Relaxed surfaces of Li2HgBi (I4/mmm)

Miller indices refer to the conventional cell with roughly a = 4.6 Å, c = 7.6 Å. A slab's termination, or an adsorbate's site, needn't be the most stable one. Unless it was free, the lattice is the bulk crystal's, which may come from another functional.

A (112) slab (6 Bi, 6 Hg and 12 Li atoms), relaxed in r2SCAN+rVV10:
24
Lattice="4.9788 0 0 0 6.6161 0 0 0 26.8213" pbc="T T F"
Bi 4.978 3.308 7.119
Li 2.492 1.755 7.18
Li 2.492 4.861 7.18
Hg 0.163 0 7.309
Bi 2.914 0 9.583
Li 0.487 1.719 9.74
Hg 2.98 3.308 9.65
Li 0.487 4.897 9.74
Li 2.989 1.664 12.058
Li 2.989 4.952 12.058
Hg 0.568 0 12.174
Bi 0.515 3.308 12.271
Bi 3.432 0 14.55
Hg 3.379 3.308 14.647
Li 0.957 1.644 14.763
Li 0.957 4.972 14.763
Li 3.459 1.589 17.081
Li 3.459 5.027 17.081
Hg 0.966 0 17.171
Bi 1.033 3.308 17.238
Hg 3.784 3.308 19.512
Li 1.454 1.553 19.641
Li 1.454 5.063 19.641
Bi 3.948 0 19.702

A (213) slab (14 Bi, 14 Hg and 28 Li atoms), relaxed in r2SCAN+rVV10 with the first 22 atoms held:
56
Lattice="9.9575 0 0 2.198 10.2274 0 0 0 25.6551" pbc="T T F"
Li 5.27 4.217 10.828
Li 10.249 4.217 10.828
Bi 2.781 5.822 11.228
Bi 7.76 5.822 11.228
Li 5.27 7.427 11.628
Li 10.249 7.427 11.628
Hg 2.781 9.032 12.028
Hg 7.76 9.032 12.028
Li 3.072 0.41 12.428
Li 8.051 0.41 12.428
Bi 0.583 2.015 12.828
Bi 5.562 2.015 12.828
Li 3.072 3.62 13.227
Li 8.051 3.62 13.227
Hg 5.562 5.225 13.627
Hg 10.54 5.225 13.627
Li 3.072 6.83 14.027
Li 8.051 6.83 14.027
Bi 5.562 8.435 14.427
Bi 10.54 8.435 14.427
Li 3.072 10.04 14.827
Li 8.051 10.04 14.827
Hg 0.48 0.394 7.591
Li 2.961 1.921 7.593
Li 7.909 1.908 7.653
Bi 10.387 3.519 7.784
Bi 5.4 3.498 7.933
Li 2.882 4.756 8.532
Li 7.882 4.762 8.503
Hg 10.268 6.45 8.84
Hg 5.307 6.419 8.896
Li 7.7 8.093 9.301
Bi 5.177 9.553 9.324
Li 2.709 8.111 9.368
Bi 10.13 9.593 9.359
Li 5.335 1.032 9.849
Li 10.196 1.178 10.139
Hg 2.788 2.472 10.367
Hg 7.658 2.587 10.408
Hg 8.444 1.442 15.247
Hg 3.357 1.558 15.288
Li 5.906 2.851 15.516
Li 0.81 2.998 15.806
Bi 3.166 4.704 16.331
Bi 8.17 4.664 16.296
Li 5.633 6.146 16.287
Li 10.6 6.163 16.354
Hg 3.036 7.838 16.759
Hg 8.032 7.807 16.815
Li 5.461 9.501 17.123
Li 10.418 9.494 17.152
Bi 0.744 0.531 17.722
Bi 5.714 0.511 17.871
Li 8.193 2.122 18.002
Li 3.183 2.109 18.062
Hg 5.664 3.635 18.064

A (101) slab (8 Bi, 8 Hg and 16 Li atoms), relaxed in r2SCAN+rVV10:
32
Lattice="4.9788 0 0 -0.5828 8.2596 0 0 0 30.3026" pbc="T T F"
Hg 4.365 8.248 7.345
Li 2.393 1.357 8.319
Li 4.579 5.461 8.266
Bi -0.117 2.713 9.2
Bi 2.067 6.776 9.212
Li 2.37 3.996 10.147
Li -0.364 8.142 10.29
Hg -0.102 5.314 11.145
Hg 2.746 1.212 11.207
Li 0.268 2.517 12.163
Li 2.384 6.659 12.152
Bi 2.745 3.875 13.21
Bi -0.082 7.957 13.251
Li 3.011 1.058 14.117
Li 0.264 5.148 14.154
Hg 2.772 6.469 15.134
Hg 0.591 2.34 15.169
Li 3.1 3.661 16.149
Li 0.353 7.751 16.185
Bi 3.446 0.852 17.051
Bi 0.618 4.934 17.092
Li 3.096 6.292 18.14
Li 0.979 2.15 18.151
Hg 0.618 7.597 19.096
Hg 3.465 3.496 19.157
Li 3.728 0.667 20.013
Li 0.994 4.813 20.156
Bi 1.297 2.033 21.091
Bi 3.481 6.096 21.102
Li 3.763 3.348 22.037
Li 0.97 7.452 21.983
Hg 3.977 0.561 22.957

A (114) slab (14 Bi, 14 Hg and 28 Li atoms), relaxed in r2SCAN+rVV10:
56
Lattice="8.2801 0 0 2.9937 12.1303 0 0 0 25.8111" pbc="T T F"
Li 1.834 2.515 7.565
Li 9.094 5.626 7.574
Bi 3.494 4.735 7.813
Bi 8.53 11.178 7.994
Hg 10.211 8.215 8.058
Hg 4.55 1.878 8.315
Li 4.616 7.289 8.815
Li 3.11 10.566 8.968
Li 6.008 4.489 9.057
Li 7.245 1.231 9.163
Bi 7.438 6.993 9.465
Hg 6.218 9.93 9.539
Bi 1.808 0.633 9.605
Hg 8.662 3.752 9.621
Li 1.953 6.215 10.324
Li 3.211 3.222 10.452
Li 8.904 9.38 10.525
Li 4.641 0.149 10.648
Hg 4.649 5.67 11.295
Bi 3.403 8.661 11.284
Bi 6.016 2.665 11.409
Hg 10.399 11.697 11.445
Li 0.596 1.986 12.017
Li 7.454 5.224 11.967
Li 6.224 8.101 11.982
Li 4.942 11.092 12.035
Bi 1.953 4.525 12.792
Hg 3.344 1.457 12.906
Hg 8.981 7.523 12.906
Bi 7.729 10.52 13.019
Li 6.092 0.929 13.794
Li 4.74 3.953 13.776
Li 3.457 6.944 13.83
Li 10.508 9.821 13.844
Bi 0.673 0.25 14.402
Hg 7.563 3.348 14.366
Bi 6.279 6.384 14.527
Hg 5.033 9.375 14.516
Li 2.047 2.766 15.163
Li 9.058 5.665 15.286
Li 6.471 11.823 15.359
Li 7.729 8.83 15.487
Bi 4.88 2.282 16.206
Hg 9.3 11.294 16.19
Hg 3.463 5.116 16.272
Bi 2.244 8.052 16.346
Li 7.724 1.684 16.648
Li 6.572 4.479 16.843
Li 3.674 10.556 16.754
Li 5.066 7.756 16.997
Hg 2.139 1.037 17.496
Bi 1.152 3.867 17.817
Hg 7.751 6.83 17.753
Bi 6.188 10.31 17.998
Li 4.854 0.4 18.246
Li 8.868 9.419 18.237
